Relaxed crystal structures

Mn16MoSi15O48 (P1), relaxed in r2SCAN+U:
{"group": "P1", "cell": {"a": 10.653, "b": 9.899, "c": 10.666, "alpha": 80.64, "beta": 119.83, "gamma": 81.13}, "sites": [["Mn", "1a", 0.6759, 0, 0.5741], ["Mn", "1a", 0.3284, -0.0045, 0.4196], ["Mn", "1a", 0.9949, -0.0152, 0.2482], ["Mn", "1a", 0.014, -0.0155, 0.7354], ["Mn", "1a", 0.4502, 0.4932, 0.8398], ["Mn", "1a", 0.0997, 0.4903, 0.6906], ["Mn", "1a", 0.766, 0.4879, 0.521], ["Mn", "1a", 0.7826, 0.4962, 1.0083], ["Mn", "1a", 0.1789, -0.0075, 0.0679], ["Mn", "1a", 0.8278, -0.0073, 0.9193], ["Mn", "1a", 0.4911, -0.013, 0.748], ["Mn", "1a", 0.4999, -0.0022, 0.2315], ["Mn", "1a", 0.9489, 0.4922, 0.3364], ["Mn", "1a", 0.5985, 0.4956, 0.1894], ["Mn", "1a", 0.2686, 0.5018, 0.0214], ["Mn", "1a", 0.2841, 0.5052, 0.5108], ["Mo", "1a", 0.8615, 0.805, 0.4375], ["Si", "1a", 0.2022, 0.2042, 0.602], ["Si", "1a", 0.8649, 0.1982, 0.4409], ["Si", "1a", 0.2031, 0.8009, 0.6072], ["Si", "1a", 0.5757, 0.2891, 0.6537], ["Si", "1a", 0.9297, 0.6914, 0.836], ["Si", "1a", 0.5955, 0.6923, 0.6694], ["Si", "1a", 0.9152, 0.2844, 0.8175], ["Si", "1a", 0.3614, 0.797, 0.931], ["Si", "1a", 0.7016, 0.1983, 0.1045], ["Si", "1a", 0.3627, 0.2026, 0.9395], ["Si", "1a", 0.6888, 0.7955, 0.0852], ["Si", "1a", 0.076, 0.2861, 0.1537], ["Si", "1a", 0.43, 0.6934, 0.3353], ["Si", "1a", 0.0964, 0.6916, 0.1698], ["Si", "1a", 0.4112, 0.2912, 0.3162], ["O", "1a", 0.1515, 0.3766, 0.5487], ["O", "1a", 0.9027, 0.6048, 0.4812], ["O", "1a", 0.2437, 0.6287, 0.6418], ["O", "1a", 0.8063, 0.37, 0.385], ["O", "1a", 0.6884, 0.8837, 0.4287], ["O", "1a", 0.3043, 0.1274, 0.5496], ["O", "1a", 0.813, 0.1207, 0.5438], ["O", "1a", 0.1889, 0.8797, 0.4552], ["O", "1a", 1.0381, 0.8559, 0.5879], ["O", "1a", 0.0507, 0.1479, 0.5478], ["O", "1a", 0.8116, 0.1363, 0.292], ["O", "1a", 0.3264, 0.8459, 0.7559], ["O", "1a", 0.8821, 0.8639, 0.7805], ["O", "1a", 0.6273, 0.1168, 0.7087], ["O", "1a", 0.968, 0.112, 0.8695], ["O", "1a", 0.5389, 0.8649, 0.6198], ["O", "1a", 0.4744, 0.3659, 0.7067], ["O", "1a", 0.0665, 0.6107, 0.8272], ["O", "1a", 0.5895, 0.6097, 0.8077], ["O", "1a", 0.968, 0.3597, 0.7142], ["O", "1a", 0.7285, 0.3444, 0.7055], ["O", "1a", 0.7772, 0.6426, 0.7271], ["O", "1a", 0.4865, 0.6426, 0.5169], ["O", "1a", 0.9672, 0.3431, 0.9673], ["O", "1a", 0.6499, 0.3709, 0.0517], ["O", "1a", 0.4009, 0.6245, 0.9803], ["O", "1a", 0.74, 0.6224, 0.1363], ["O", "1a", 0.3103, 0.3752, 0.8886], ["O", "1a", 0.2186, 0.8773, 0.9301], ["O", "1a", 0.803, 0.124, 0.0501], ["O", "1a", 0.3059, 0.1287, 0.0397], ["O", "1a", 0.6892, 0.8693, 0.9401], ["O", "1a", 0.5115, 0.8462, 1.0417], ["O", "1a", 0.5487, 0.1432, 0.0516], ["O", "1a", 0.3104, 0.1462, 0.7886], ["O", "1a", 0.7991, 0.8551, 0.2243], ["O", "1a", 0.3782, 0.8661, 0.2794], ["O", "1a", 0.1289, 0.1137, 0.2082], ["O", "1a", 0.4655, 0.1189, 0.3691], ["O", "1a", 0.0421, 0.8644, 0.1202], ["O", "1a", 0.9726, 0.3617, 0.2058], ["O", "1a", 0.5691, 0.6144, 0.3291], ["O", "1a", 0.0886, 0.6136, 0.3087], ["O", "1a", 0.4637, 0.3673, 0.2129], ["O", "1a", 0.2253, 0.3467, 0.2073], ["O", "1a", 0.2784, 0.6418, 0.2277], ["O", "1a", -0.0108, 0.6408, 0.0183], ["O", "1a", 0.4672, 0.3479, 0.4675]]}

MnSiO3 (P21/c), relaxed in r2SCAN+U:
{"group": "P2_1/c", "cell": {"a": 9.616, "b": 9.234, "c": 5.318, "beta": 102.9}, "sites": [["Mn", "4e", 0.2481, 0.0122, 0.4795], ["Mn", "4e", 0.249, 0.649, 0.4835], ["Si", "4e", 0.0505, 0.1653, 0.8006], ["Si", "4e", 0.4552, 0.1628, 0.2415], ["O", "4e", 0.1014, 0.2129, 0.1084], ["O", "4e", 0.1225, 0.6594, 0.7699], ["O", "4e", 0.1297, 0.0182, 0.7548], ["O", "4e", 0.3722, 0.6615, 0.1944], ["O", "4e", 0.3802, 0.0071, 0.2187], ["O", "4e", 0.3968, 0.2404, 0.4793]]}

Mn16TiSi15O48 (P1), relaxed in r2SCAN+U:
{"group": "P1", "cell": {"a": 10.659, "b": 9.884, "c": 10.662, "alpha": 80.86, "beta": 120, "gamma": 80.99}, "sites": [["Mn", "1a", 0.6759, 0, 0.5741], ["Mn", "1a", 0.3277, -0.0044, 0.4206], ["Mn", "1a", 0.9975, -0.0093, 0.249], ["Mn", "1a", 0.0112, -0.0158, 0.734], ["Mn", "1a", 0.4501, 0.4953, 0.8406], ["Mn", "1a", 0.0984, 0.4928, 0.6928], ["Mn", "1a", 0.7665, 0.4928, 0.5228], ["Mn", "1a", 0.7806, 0.4972, 1.0088], ["Mn", "1a", 0.1783, -0.0065, 0.0667], ["Mn", "1a", 0.8277, -0.006, 0.9202], ["Mn", "1a", 0.4906, -0.0106, 0.7489], ["Mn", "1a", 0.5032, -0.0047, 0.2359], ["Mn", "1a", 0.9486, 0.4945, 0.3381], ["Mn", "1a", 0.5976, 0.4963, 0.19], ["Mn", "1a", 0.2682, 0.501, 0.022], ["Mn", "1a", 0.2808, 0.5043, 0.5114], ["Ti", "1a", 0.8554, 0.8044, 0.432], ["Si", "1a", 0.2008, 0.204, 0.6039], ["Si", "1a", 0.8638, 0.2003, 0.4426], ["Si", "1a", 0.1955, 0.801, 0.6032], ["Si", "1a", 0.5746, 0.2905, 0.6544], ["Si", "1a", 0.9284, 0.6928, 0.8371], ["Si", "1a", 0.5944, 0.6938, 0.6702], ["Si", "1a", 0.9135, 0.2863, 0.8177], ["Si", "1a", 0.3573, 0.7974, 0.9291], ["Si", "1a", 0.7015, 0.1992, 0.1062], ["Si", "1a", 0.3635, 0.202, 0.9417], ["Si", "1a", 0.6858, 0.7973, 0.0859], ["Si", "1a", 0.0757, 0.2888, 0.1542], ["Si", "1a", 0.4288, 0.6938, 0.3361], ["Si", "1a", 0.095, 0.6932, 0.1709], ["Si", "1a", 0.4114, 0.2917, 0.317], ["O", "1a", 0.1488, 0.3766, 0.5509], ["O", "1a", 0.8998, 0.6139, 0.4839], ["O", "1a", 0.2407, 0.6281, 0.642], ["O", "1a", 0.8074, 0.3727, 0.3873], ["O", "1a", 0.6963, 0.8791, 0.4341], ["O", "1a", 0.3019, 0.1284, 0.5497], ["O", "1a", 0.8102, 0.1243, 0.5442], ["O", "1a", 0.188, 0.8793, 0.4547], ["O", "1a", 1.0259, 0.8548, 0.5744], ["O", "1a", 0.05, 0.1467, 0.5515], ["O", "1a", 0.8119, 0.139, 0.2934], ["O", "1a", 0.3173, 0.8472, 0.7527], ["O", "1a", 0.8807, 0.8655, 0.7822], ["O", "1a", 0.6263, 0.1179, 0.7094], ["O", "1a", 0.9667, 0.1139, 0.8694], ["O", "1a", 0.5385, 0.8667, 0.6209], ["O", "1a", 0.4728, 0.3672, 0.7073], ["O", "1a", 0.0662, 0.6124, 0.8296], ["O", "1a", 0.5877, 0.6127, 0.8084], ["O", "1a", 0.9668, 0.362, 0.7154], ["O", "1a", 0.7268, 0.3464, 0.7066], ["O", "1a", 0.7762, 0.6432, 0.7284], ["O", "1a", 0.4858, 0.6437, 0.5178], ["O", "1a", 0.9655, 0.3455, 0.9677], ["O", "1a", 0.6493, 0.3719, 0.0528], ["O", "1a", 0.3991, 0.6247, 0.9799], ["O", "1a", 0.7388, 0.6239, 0.1371], ["O", "1a", 0.3102, 0.3746, 0.89], ["O", "1a", 0.2149, 0.8768, 0.9296], ["O", "1a", 0.8033, 0.1247, 0.052], ["O", "1a", 0.3082, 0.1271, 0.0425], ["O", "1a", 0.6883, 0.872, 0.9427], ["O", "1a", 0.5074, 0.8475, 1.0392], ["O", "1a", 0.5497, 0.143, 0.0533], ["O", "1a", 0.3114, 0.1452, 0.7905], ["O", "1a", 0.7933, 0.8545, 0.2296], ["O", "1a", 0.3783, 0.8668, 0.2803], ["O", "1a", 0.1294, 0.1162, 0.2084], ["O", "1a", 0.4653, 0.1191, 0.3699], ["O", "1a", 0.0414, 0.8661, 0.1219], ["O", "1a", 0.973, 0.3639, 0.2072], ["O", "1a", 0.5676, 0.6144, 0.3295], ["O", "1a", 0.0868, 0.6155, 0.3094], ["O", "1a", 0.4646, 0.3669, 0.2143], ["O", "1a", 0.2252, 0.3488, 0.2068], ["O", "1a", 0.2768, 0.6426, 0.2286], ["O", "1a", -0.0131, 0.6425, 0.0192], ["O", "1a", 0.4657, 0.349, 0.468]]}

Mn16TiSi15O48 (P1), relaxed in PBE0:
{"group": "P1", "cell": {"a": 10.731, "b": 9.929, "c": 10.726, "alpha": 80.49, "beta": 120.12, "gamma": 80.55}, "sites": [["Mn", "1a", 0.6759, 0, 0.5741], ["Mn", "1a", 0.3255, -0.005, 0.4228], ["Mn", "1a", 1.0006, -0.0076, 0.2468], ["Mn", "1a", 0.0068, -0.0168, 0.7348], ["Mn", "1a", 0.4467, 0.494, 0.8354], ["Mn", "1a", 0.0914, 0.4902, 0.6917], ["Mn", "1a", 0.7646, 0.4903, 0.5161], ["Mn", "1a", 0.7723, 0.4944, 1.0083], ["Mn", "1a", 0.179, -0.008, 0.0646], ["Mn", "1a", 0.8258, -0.0071, 0.9221], ["Mn", "1a", 0.4924, -0.0101, 0.7473], ["Mn", "1a", 0.4995, -0.0039, 0.2408], ["Mn", "1a", 0.9454, 0.4933, 0.333], ["Mn", "1a", 0.5911, 0.4948, 0.1882], ["Mn", "1a", 0.2664, 0.498, 0.015], ["Mn", "1a", 0.2718, 0.5008, 0.511], ["Ti", "1a", 0.8493, 0.802, 0.4283], ["Si", "1a", 0.1967, 0.2013, 0.6031], ["Si", "1a", 0.861, 0.1983, 0.4402], ["Si", "1a", 0.1894, 0.799, 0.5982], ["Si", "1a", 0.5724, 0.2902, 0.6527], ["Si", "1a", 0.929, 0.6928, 0.8397], ["Si", "1a", 0.5953, 0.6941, 0.6725], ["Si", "1a", 0.9101, 0.2853, 0.817], ["Si", "1a", 0.3515, 0.795, 0.9236], ["Si", "1a", 0.6981, 0.197, 0.1052], ["Si", "1a", 0.3616, 0.1993, 0.9397], ["Si", "1a", 0.6796, 0.795, 0.0824], ["Si", "1a", 0.0739, 0.2889, 0.152], ["Si", "1a", 0.4295, 0.6938, 0.3386], ["Si", "1a", 0.096, 0.6934, 0.1732], ["Si", "1a", 0.4079, 0.292, 0.3164], ["O", "1a", 0.1424, 0.3741, 0.5478], ["O", "1a", 0.896, 0.6124, 0.4821], ["O", "1a", 0.237, 0.6259, 0.6391], ["O", "1a", 0.803, 0.3709, 0.3829], ["O", "1a", 0.6953, 0.8788, 0.4351], ["O", "1a", 0.2997, 0.1256, 0.5519], ["O", "1a", 0.81, 0.1226, 0.5436], ["O", "1a", 0.1859, 0.8783, 0.4528], ["O", "1a", 1.0184, 0.8523, 0.5639], ["O", "1a", 0.0467, 0.1452, 0.5483], ["O", "1a", 0.8064, 0.1385, 0.2918], ["O", "1a", 0.3072, 0.8441, 0.7472], ["O", "1a", 0.8794, 0.8658, 0.7822], ["O", "1a", 0.6257, 0.1173, 0.7097], ["O", "1a", 0.9658, 0.1127, 0.8702], ["O", "1a", 0.5369, 0.8671, 0.6214], ["O", "1a", 0.4681, 0.3674, 0.7019], ["O", "1a", 0.0628, 0.6111, 0.8277], ["O", "1a", 0.5842, 0.6116, 0.8067], ["O", "1a", 0.9593, 0.3619, 0.7121], ["O", "1a", 0.724, 0.3439, 0.709], ["O", "1a", 0.7773, 0.6443, 0.7372], ["O", "1a", 0.4933, 0.645, 0.5205], ["O", "1a", 0.9662, 0.343, 0.9663], ["O", "1a", 0.6436, 0.3699, 0.0495], ["O", "1a", 0.3952, 0.6221, 0.977], ["O", "1a", 0.7351, 0.6215, 0.1348], ["O", "1a", 0.3055, 0.3722, 0.8856], ["O", "1a", 0.2115, 0.8754, 0.9269], ["O", "1a", 0.8022, 0.1219, 0.0547], ["O", "1a", 0.3097, 0.1239, 0.0426], ["O", "1a", 0.6865, 0.8718, 0.9432], ["O", "1a", 0.5008, 0.844, 1.0296], ["O", "1a", 0.5471, 0.1423, 0.0489], ["O", "1a", 0.3063, 0.144, 0.7892], ["O", "1a", 0.7817, 0.8503, 0.2272], ["O", "1a", 0.3768, 0.867, 0.2797], ["O", "1a", 0.13, 0.1161, 0.2091], ["O", "1a", 0.4638, 0.1192, 0.3715], ["O", "1a", 0.04, 0.8665, 0.122], ["O", "1a", 0.9687, 0.3645, 0.2014], ["O", "1a", 0.5642, 0.6131, 0.3273], ["O", "1a", 0.0832, 0.6144, 0.3076], ["O", "1a", 0.4578, 0.3673, 0.2115], ["O", "1a", 0.2223, 0.3475, 0.2082], ["O", "1a", 0.2781, 0.6436, 0.2373], ["O", "1a", -0.0061, 0.6438, 0.022], ["O", "1a", 0.466, 0.3473, 0.4669]]}

BiMn16Si15O48 (P1), relaxed in r2SCAN+U:
{"group": "P1", "cell": {"a": 10.666, "b": 10.041, "c": 10.596, "alpha": 80.42, "beta": 117.82, "gamma": 78.83}, "sites": [["Mn", "1a", 0.6759, 0, 0.5741], ["Mn", "1a", 0.3334, 0.0015, 0.42], ["Mn", "1a", 1.0065, 0.0087, 0.2505], ["Mn", "1a", 0.0097, -0.0092, 0.7406], ["Mn", "1a", 0.4387, 0.4998, 0.83], ["Mn", "1a", 0.083, 0.4896, 0.6864], ["Mn", "1a", 0.7562, 0.5006, 0.5083], ["Mn", "1a", 0.7663, 0.5028, 1.0033], ["Mn", "1a", 0.1848, 0.0019, 0.0695], ["Mn", "1a", 0.8189, -0.0093, 0.9256], ["Mn", "1a", 0.4865, -0.0033, 0.7464], ["Mn", "1a", 0.5211, -0.0216, 0.2381], ["Mn", "1a", 0.9389, 0.4971, 0.3302], ["Mn", "1a", 0.5843, 0.4987, 0.1813], ["Mn", "1a", 0.2577, 0.498, 0.0108], ["Mn", "1a", 0.2632, 0.5192, 0.5053], ["Bi", "1a", 0.8815, 0.812, 0.4258], ["Si", "1a", 0.1971, 0.2128, 0.593], ["Si", "1a", 0.8642, 0.2027, 0.4374], ["Si", "1a", 0.201, 0.8184, 0.6135], ["Si", "1a", 0.5714, 0.2933, 0.6498], ["Si", "1a", 0.9324, 0.7004, 0.8453], ["Si", "1a", 0.599, 0.7001, 0.679], ["Si", "1a", 0.9095, 0.2855, 0.8112], ["Si", "1a", 0.3434, 0.7977, 0.9185], ["Si", "1a", 0.6946, 0.2042, 0.0998], ["Si", "1a", 0.3599, 0.2039, 0.9326], ["Si", "1a", 0.6583, 0.801, 0.0742], ["Si", "1a", 0.0769, 0.2951, 0.1475], ["Si", "1a", 0.4319, 0.6995, 0.3436], ["Si", "1a", 0.096, 0.705, 0.1793], ["Si", "1a", 0.4119, 0.2913, 0.3134], ["O", "1a", 0.1445, 0.3843, 0.5416], ["O", "1a", 0.8954, 0.5984, 0.4763], ["O", "1a", 0.2327, 0.6479, 0.6361], ["O", "1a", 0.7917, 0.3726, 0.3779], ["O", "1a", 0.7031, 0.8744, 0.4512], ["O", "1a", 0.306, 0.137, 0.5439], ["O", "1a", 0.8326, 0.1168, 0.5587], ["O", "1a", 0.1823, 0.899, 0.4583], ["O", "1a", 1.0584, 0.8795, 0.6338], ["O", "1a", 0.0467, 0.1625, 0.5263], ["O", "1a", 0.7983, 0.1439, 0.2882], ["O", "1a", 0.3342, 0.8493, 0.7565], ["O", "1a", 0.8811, 0.8733, 0.7887], ["O", "1a", 0.626, 0.1209, 0.7126], ["O", "1a", 0.9729, 0.1112, 0.8603], ["O", "1a", 0.5362, 0.8722, 0.6223], ["O", "1a", 0.4591, 0.3796, 0.6906], ["O", "1a", 0.0586, 0.6146, 0.821], ["O", "1a", 0.5767, 0.6157, 0.8058], ["O", "1a", 0.9522, 0.3626, 0.6995], ["O", "1a", 0.7251, 0.3409, 0.7163], ["O", "1a", 0.7836, 0.6496, 0.7603], ["O", "1a", 0.5119, 0.6489, 0.5282], ["O", "1a", 0.9765, 0.3374, 0.9629], ["O", "1a", 0.6411, 0.3767, 0.0453], ["O", "1a", 0.381, 0.627, 0.9691], ["O", "1a", 0.727, 0.6285, 0.1331], ["O", "1a", 0.2968, 0.3766, 0.8776], ["O", "1a", 0.1974, 0.8852, 0.9173], ["O", "1a", 0.8088, 0.127, 0.0557], ["O", "1a", 0.3188, 0.1216, 0.0441], ["O", "1a", 0.6778, 0.871, 0.9387], ["O", "1a", 0.4815, 0.8449, 1.0276], ["O", "1a", 0.5435, 0.1567, 0.0277], ["O", "1a", 0.2997, 0.1515, 0.7795], ["O", "1a", 0.7126, 0.8831, 0.1984], ["O", "1a", 0.3775, 0.8717, 0.2803], ["O", "1a", 0.1347, 0.1227, 0.2086], ["O", "1a", 0.4698, 0.1196, 0.366], ["O", "1a", 0.0394, 0.8776, 0.1232], ["O", "1a", 0.9645, 0.3751, 0.1917], ["O", "1a", 0.5572, 0.6176, 0.3166], ["O", "1a", 0.0661, 0.6331, 0.3059], ["O", "1a", 0.4547, 0.3704, 0.2014], ["O", "1a", 0.2251, 0.35, 0.2082], ["O", "1a", 0.281, 0.649, 0.2622], ["O", "1a", 0.0113, 0.6514, 0.0306], ["O", "1a", 0.4773, 0.3444, 0.4648]]}

Mn16SnSi15O48 (P1), relaxed in r2SCAN+U:
{"group": "P1", "cell": {"a": 10.67, "b": 9.926, "c": 10.684, "alpha": 80.72, "beta": 120.07, "gamma": 81.22}, "sites": [["Mn", "1a", 0.6759, 0, 0.5741], ["Mn", "1a", 0.3285, -0.0075, 0.4191], ["Mn", "1a", 0.9971, -0.013, 0.2452], ["Mn", "1a", 0.0137, -0.0174, 0.7353], ["Mn", "1a", 0.452, 0.4923, 0.8395], ["Mn", "1a", 0.1021, 0.4832, 0.6949], ["Mn", "1a", 0.7671, 0.4815, 0.5207], ["Mn", "1a", 0.7811, 0.4944, 1.0078], ["Mn", "1a", 0.1796, -0.0107, 0.0655], ["Mn", "1a", 0.8288, -0.0093, 0.919], ["Mn", "1a", 0.4923, -0.0153, 0.7479], ["Mn", "1a", 0.4981, -0.0004, 0.2334], ["Mn", "1a", 0.9521, 0.4876, 0.3369], ["Mn", "1a", 0.5985, 0.4936, 0.1889], ["Mn", "1a", 0.2688, 0.4991, 0.0195], ["Mn", "1a", 0.2829, 0.5014, 0.5104], ["Sn", "1a", 0.8564, 0.7967, 0.4341], ["Si", "1a", 0.2034, 0.1999, 0.6022], ["Si", "1a", 0.8657, 0.1951, 0.4404], ["Si", "1a", 0.2001, 0.7972, 0.6028], ["Si", "1a", 0.5754, 0.2877, 0.6538], ["Si", "1a", 0.9304, 0.6901, 0.8358], ["Si", "1a", 0.5962, 0.6915, 0.6689], ["Si", "1a", 0.9151, 0.2813, 0.8174], ["Si", "1a", 0.3604, 0.7942, 0.9282], ["Si", "1a", 0.7025, 0.1964, 0.1042], ["Si", "1a", 0.3645, 0.1993, 0.9395], ["Si", "1a", 0.689, 0.7937, 0.0837], ["Si", "1a", 0.0758, 0.2851, 0.1522], ["Si", "1a", 0.4312, 0.6921, 0.3351], ["Si", "1a", 0.0976, 0.69, 0.1697], ["Si", "1a", 0.4098, 0.2913, 0.316], ["O", "1a", 0.1536, 0.3713, 0.5492], ["O", "1a", 0.9082, 0.5927, 0.4849], ["O", "1a", 0.2432, 0.6256, 0.6402], ["O", "1a", 0.8065, 0.3664, 0.3839], ["O", "1a", 0.6835, 0.8854, 0.4301], ["O", "1a", 0.3046, 0.1228, 0.5498], ["O", "1a", 0.8142, 0.1189, 0.5438], ["O", "1a", 0.1879, 0.8765, 0.4524], ["O", "1a", 1.0328, 0.8529, 0.5797], ["O", "1a", 0.0516, 0.1441, 0.5483], ["O", "1a", 0.8133, 0.1341, 0.2913], ["O", "1a", 0.3212, 0.8434, 0.752], ["O", "1a", 0.8837, 0.8622, 0.781], ["O", "1a", 0.6268, 0.1159, 0.7087], ["O", "1a", 0.9672, 0.1095, 0.8695], ["O", "1a", 0.5389, 0.8634, 0.6202], ["O", "1a", 0.4754, 0.3646, 0.7075], ["O", "1a", 0.0665, 0.6092, 0.8265], ["O", "1a", 0.5898, 0.6092, 0.807], ["O", "1a", 0.9692, 0.3542, 0.7151], ["O", "1a", 0.7285, 0.3421, 0.7045], ["O", "1a", 0.7776, 0.6416, 0.7273], ["O", "1a", 0.4879, 0.6417, 0.5164], ["O", "1a", 0.9668, 0.3413, 0.9661], ["O", "1a", 0.6505, 0.3685, 0.0523], ["O", "1a", 0.4007, 0.6222, 0.9787], ["O", "1a", 0.7415, 0.6212, 0.137], ["O", "1a", 0.3132, 0.3714, 0.8894], ["O", "1a", 0.2186, 0.8744, 0.9284], ["O", "1a", 0.8031, 0.1233, 0.0487], ["O", "1a", 0.3064, 0.1264, 0.0383], ["O", "1a", 0.691, 0.8673, 0.94], ["O", "1a", 0.5112, 0.8436, 1.0372], ["O", "1a", 0.5502, 0.1408, 0.0514], ["O", "1a", 0.3122, 0.1426, 0.7889], ["O", "1a", 0.7991, 0.856, 0.2225], ["O", "1a", 0.3776, 0.8644, 0.2783], ["O", "1a", 0.13, 0.1132, 0.2068], ["O", "1a", 0.4628, 0.1198, 0.3692], ["O", "1a", 0.0433, 0.8623, 0.1203], ["O", "1a", 0.9723, 0.3596, 0.2041], ["O", "1a", 0.5705, 0.613, 0.3291], ["O", "1a", 0.0891, 0.6116, 0.3076], ["O", "1a", 0.4633, 0.3666, 0.2136], ["O", "1a", 0.2241, 0.3471, 0.2056], ["O", "1a", 0.2794, 0.6403, 0.2276], ["O", "1a", -0.0098, 0.6395, 0.0179], ["O", "1a", 0.4655, 0.3475, 0.4676]]}

Mn16GeSi15O48 (P1), relaxed in r2SCAN+U:
{"group": "P1", "cell": {"a": 10.647, "b": 9.895, "c": 10.654, "alpha": 80.93, "beta": 120.19, "gamma": 81.08}, "sites": [["Mn", "1a", 0.6759, 0, 0.5741], ["Mn", "1a", 0.3263, -0.0036, 0.4218], ["Mn", "1a", 0.9932, -0.0073, 0.2507], ["Mn", "1a", 0.0083, -0.0102, 0.7362], ["Mn", "1a", 0.4471, 0.4978, 0.8407], ["Mn", "1a", 0.0974, 0.4945, 0.6936], ["Mn", "1a", 0.7644, 0.4946, 0.5238], ["Mn", "1a", 0.7787, 0.5006, 1.01], ["Mn", "1a", 0.1769, -0.0045, 0.0698], ["Mn", "1a", 0.827, -0.0037, 0.922], ["Mn", "1a", 0.492, -0.0078, 0.7518], ["Mn", "1a", 0.503, -0.0021, 0.2368], ["Mn", "1a", 0.9473, 0.4956, 0.3395], ["Mn", "1a", 0.5956, 0.4981, 0.1909], ["Mn", "1a", 0.2657, 0.5017, 0.0235], ["Mn", "1a", 0.2793, 0.5024, 0.511], ["Ge", "1a", 0.8489, 0.7989, 0.4302], ["Si", "1a", 0.1995, 0.2036, 0.6055], ["Si", "1a", 0.8618, 0.2022, 0.4433], ["Si", "1a", 0.187, 0.7995, 0.5966], ["Si", "1a", 0.5735, 0.2916, 0.6563], ["Si", "1a", 0.927, 0.6954, 0.8375], ["Si", "1a", 0.5925, 0.6962, 0.6713], ["Si", "1a", 0.9123, 0.2888, 0.8187], ["Si", "1a", 0.3508, 0.7986, 0.9277], ["Si", "1a", 0.6993, 0.2028, 0.1061], ["Si", "1a", 0.3614, 0.2037, 0.943], ["Si", "1a", 0.6831, 0.799, 0.0899], ["Si", "1a", 0.0735, 0.2903, 0.1554], ["Si", "1a", 0.4273, 0.6964, 0.3369], ["Si", "1a", 0.093, 0.6955, 0.1717], ["Si", "1a", 0.4101, 0.2926, 0.3186], ["O", "1a", 0.1477, 0.3756, 0.5517], ["O", "1a", 0.8991, 0.6143, 0.4826], ["O", "1a", 0.2362, 0.6271, 0.64], ["O", "1a", 0.8062, 0.3743, 0.3893], ["O", "1a", 0.6973, 0.8819, 0.433], ["O", "1a", 0.3012, 0.1275, 0.5523], ["O", "1a", 0.8084, 0.127, 0.5456], ["O", "1a", 0.1868, 0.8784, 0.4533], ["O", "1a", 1.0101, 0.8535, 0.5546], ["O", "1a", 0.0485, 0.1458, 0.5535], ["O", "1a", 0.8102, 0.1431, 0.2931], ["O", "1a", 0.3011, 0.8487, 0.7479], ["O", "1a", 0.8796, 0.8679, 0.7835], ["O", "1a", 0.6256, 0.1194, 0.7108], ["O", "1a", 0.9654, 0.1166, 0.8707], ["O", "1a", 0.5378, 0.8686, 0.6235], ["O", "1a", 0.4721, 0.368, 0.7096], ["O", "1a", 0.0647, 0.6156, 0.8296], ["O", "1a", 0.5851, 0.6162, 0.8095], ["O", "1a", 0.9656, 0.3639, 0.7164], ["O", "1a", 0.7252, 0.3486, 0.7073], ["O", "1a", 0.7743, 0.6453, 0.7291], ["O", "1a", 0.4841, 0.6458, 0.5187], ["O", "1a", 0.964, 0.3478, 0.9688], ["O", "1a", 0.6467, 0.3751, 0.0528], ["O", "1a", 0.3955, 0.6261, 0.98], ["O", "1a", 0.7361, 0.6264, 0.1394], ["O", "1a", 0.3085, 0.3759, 0.8913], ["O", "1a", 0.2105, 0.8781, 0.9316], ["O", "1a", 0.8007, 0.1281, 0.0517], ["O", "1a", 0.306, 0.1292, 0.0437], ["O", "1a", 0.6884, 0.876, 0.9494], ["O", "1a", 0.5025, 0.8491, 1.0369], ["O", "1a", 0.548, 0.1452, 0.0544], ["O", "1a", 0.31, 0.1456, 0.7924], ["O", "1a", 0.7931, 0.8557, 0.2369], ["O", "1a", 0.3776, 0.869, 0.2822], ["O", "1a", 0.1267, 0.1181, 0.21], ["O", "1a", 0.464, 0.1205, 0.3715], ["O", "1a", 0.0393, 0.868, 0.1236], ["O", "1a", 0.9706, 0.366, 0.2078], ["O", "1a", 0.566, 0.6171, 0.33], ["O", "1a", 0.0852, 0.6165, 0.3098], ["O", "1a", 0.4635, 0.3682, 0.2163], ["O", "1a", 0.2235, 0.3501, 0.2081], ["O", "1a", 0.2749, 0.6452, 0.2288], ["O", "1a", -0.0153, 0.6447, 0.0194], ["O", "1a", 0.4631, 0.3504, 0.4696]]}
